Relaxed structures: Fe15Pd

One point defect at a time was put into Fe15Pd: Fe vacancy (site 2 of 4); Fe vacancy (site 4 of 4); H interstitial. The perfect cell has 32 atoms. Its lattice was held, and the atoms relaxed.

Fe15Pd (Pm-3m), spin-polarized, relaxed in r2SCAN:
{"group": "Pm-3m", "cell": {"a": 5.765}, "sites": [["Fe", "1a", 0, 0, 0], ["Fe", "3c", 0, 0.5, 0.5], ["Fe", "3d", 0, 0, 0.5], ["Fe", "8g", 0.2456, 0.2456, 0.2456], ["Pd", "1b", 0.5, 0.5, 0.5]]}

Fe15Pd (Pm-3m), spin-polarized, relaxed in PBEsol:
{"group": "Pm-3m", "cell": {"a": 5.646}, "sites": [["Fe", "1a", 0, 0, 0], ["Fe", "3c", 0, 0.5, 0.5], ["Fe", "3d", 0, 0, 0.5], ["Fe", "8g", 0.2442, 0.2442, 0.2442], ["Pd", "1b", 0.5, 0.5, 0.5]]}

A neutral Fe vacancy (site 2 of 4) in Fe15Pd (Pm-3m), 32-atom cell, spin-polarized, relaxed in r2SCAN:
{"group": "I4/mmm", "cell": {"a": 8.153, "c": 11.53}, "sites": [["Fe", "2b", 0, 0, 0.5], ["Fe", "4c", 0, 0.5, 0], ["Fe", "4d", 0, 0.5, 0.25], ["Fe", "8f", 0.25, 0.25, 0.25], ["Fe", "8h", 0.2446, 0.2446, 0.5], ["Fe", "16n", 0, 0.2448, 0.1173], ["Fe", "16n", 0, 0.2562, 0.3758], ["Pd", "4e", 0, 0, 0.2522]]}

A neutral Fe vacancy (site 2 of 4) in Fe15Pd (Pm-3m), 32-atom cell, spin-polarized, relaxed in PBEsol:
{"group": "I4/mmm", "cell": {"a": 7.985, "c": 11.292}, "sites": [["Fe", "2b", 0, 0, 0.5], ["Fe", "4c", 0, 0.5, 0], ["Fe", "4d", 0, 0.5, 0.25], ["Fe", "8f", 0.25, 0.25, 0.25], ["Fe", "8h", 0.2482, 0.2482, 0.5], ["Fe", "16n", 0, 0.25, 0.1184], ["Fe", "16n", 0, 0.257, 0.3775], ["Pd", "4e", 0, 0, 0.2509]]}

A neutral Fe vacancy (site 4 of 4) in Fe15Pd (Pm-3m), 32-atom cell, spin-polarized, relaxed in r2SCAN (doubtful: the result may have an error that comes from the set-up or the analysis):
{"group": "R3m", "cell": {"a": 8.153, "c": 19.971}, "sites": [["Fe", "3a", 0, 0, 0.1215], ["Fe", "3a", 0, 0, 0.3771], ["Fe", "3a", 0, 0, 0.5012], ["Fe", "3a", 0, 0, 0.624], ["Fe", "3a", 0, 0, 0.9943], ["Fe", "9b", 0.0025, 0.5013, 0.7508], ["Fe", "9b", 0.0085, 0.5042, 0.1239], ["Fe", "9b", 0.0143, 0.5071, 0.5025], ["Fe", "9b", 0.1672, 0.3343, 0.961], ["Fe", "9b", 0.1674, 0.3348, 0.3328], ["Fe", "9b", 0.1704, 0.3408, 0.2076], ["Fe", "9b", 0.1704, 0.3408, 0.7074], ["Fe", "9b", 0.1745, 0.349, 0.5817], ["Pd", "3a", 0, 0, 0.248], ["Pd", "3a", 0, 0, 0.7529]]}

A neutral Fe vacancy (site 4 of 4) in Fe15Pd (Pm-3m), 32-atom cell, spin-polarized, relaxed in PBEsol (doubtful: the result may have an error that comes from the set-up or the analysis):
{"group": "R3m", "cell": {"a": 7.985, "c": 19.558}, "sites": [["Fe", "3a", 0, 0, 0.1223], ["Fe", "3a", 0, 0, 0.378], ["Fe", "3a", 0, 0, 0.5003], ["Fe", "3a", 0, 0, 0.6246], ["Fe", "3a", 0, 0, 0.9958], ["Fe", "9b", 0.0019, 0.5009, 0.7498], ["Fe", "9b", 0.0051, 0.5025, 0.5006], ["Fe", "9b", 0.0072, 0.5036, 0.6262], ["Fe", "9b", 0.0095, 0.5048, 0.1254], ["Fe", "9b", 0.1668, 0.3336, 0.3332], ["Fe", "9b", 0.1705, 0.341, 0.5822], ["Fe", "9b", 0.1705, 0.3411, 0.707], ["Fe", "9b", 0.1707, 0.3414, 0.2076], ["Pd", "3a", 0, 0, 0.2501], ["Pd", "3a", 0, 0, 0.755]]}

A neutral H interstitial in Fe15Pd (Pm-3m), 32-atom cell, spin-polarized, relaxed in r2SCAN:
33
Lattice="5.7652 0 5.7652 0 5.7652 5.7652 -5.7652 0 5.7652" pbc="T T T"
H 0.729 1.46 2.883
Fe -1.403 1.438 4.352
Fe 1.469 1.436 4.406
Fe -2.857 0.018 5.756
Fe 0.021 0.019 5.771
Fe 2.908 0.018 5.774
Fe 0.022 2.903 5.77
Fe -4.296 1.436 7.125
Fe -1.392 1.437 7.18
Fe 1.439 1.437 7.187
Fe 4.362 1.438 7.178
Fe -1.396 4.365 7.178
Fe 1.439 4.366 7.179
Fe -2.849 0.018 8.648
Fe 0.019 0.025 8.648
Fe 2.9 0.019 8.648
Pd -2.855 2.91 8.648
Fe 0.021 2.896 8.648
Pd 2.903 2.906 8.648
Fe -0.005 5.73 8.648
Fe -1.392 1.437 10.116
Fe 1.439 1.437 10.108
Fe -4.328 4.372 10.116
Fe -1.396 4.365 10.118
Fe 1.439 4.366 10.117
Fe 4.367 4.375 10.118
Fe 0.021 0.019 11.525
Fe -2.858 2.903 11.537
Fe 0.022 2.903 11.525
Fe 2.907 2.903 11.524
Fe -1.398 4.375 12.943
Fe 1.437 4.372 12.945
Fe 0 2.959 14.413

A neutral H interstitial in Fe15Pd (Pm-3m), 32-atom cell, spin-polarized, relaxed in PBEsol:
33
Lattice="5.646 0 5.646 0 5.646 5.646 -5.646 0 5.646" pbc="T T T"
Fe -2.803 0.017 2.823
H 0.742 1.429 2.823
Fe -1.364 1.399 4.271
Fe 1.432 1.4 4.337
Fe -2.797 0.015 5.635
Fe 0.018 2.846 5.65
Fe 0.019 0.017 5.65
Fe 2.849 0.015 5.657
Fe -4.214 1.4 6.955
Fe -1.358 1.399 7.023
Fe 1.401 1.4 7.034
Fe 4.282 1.399 7.021
Fe -1.362 4.278 7.02
Fe 1.401 4.283 7.021
Fe -2.797 0.017 8.469
Fe 0.018 0.024 8.469
Pd -2.799 2.846 8.469
Fe 0.018 2.838 8.469
Pd 2.844 2.846 8.469
Fe -0.006 5.607 8.469
Fe -1.358 1.399 9.915
Fe 1.401 1.4 9.904
Fe -4.244 4.289 9.915
Fe -1.362 4.278 9.918
Fe 1.401 4.283 9.917
Fe 4.281 4.296 9.918
Fe 0.019 0.017 11.288
Fe -2.797 2.846 11.301
Fe 0.018 2.846 11.288
Fe 2.849 2.846 11.283
Fe -1.365 4.296 12.667
Fe 1.402 4.289 12.669
Fe -0.005 2.906 14.115
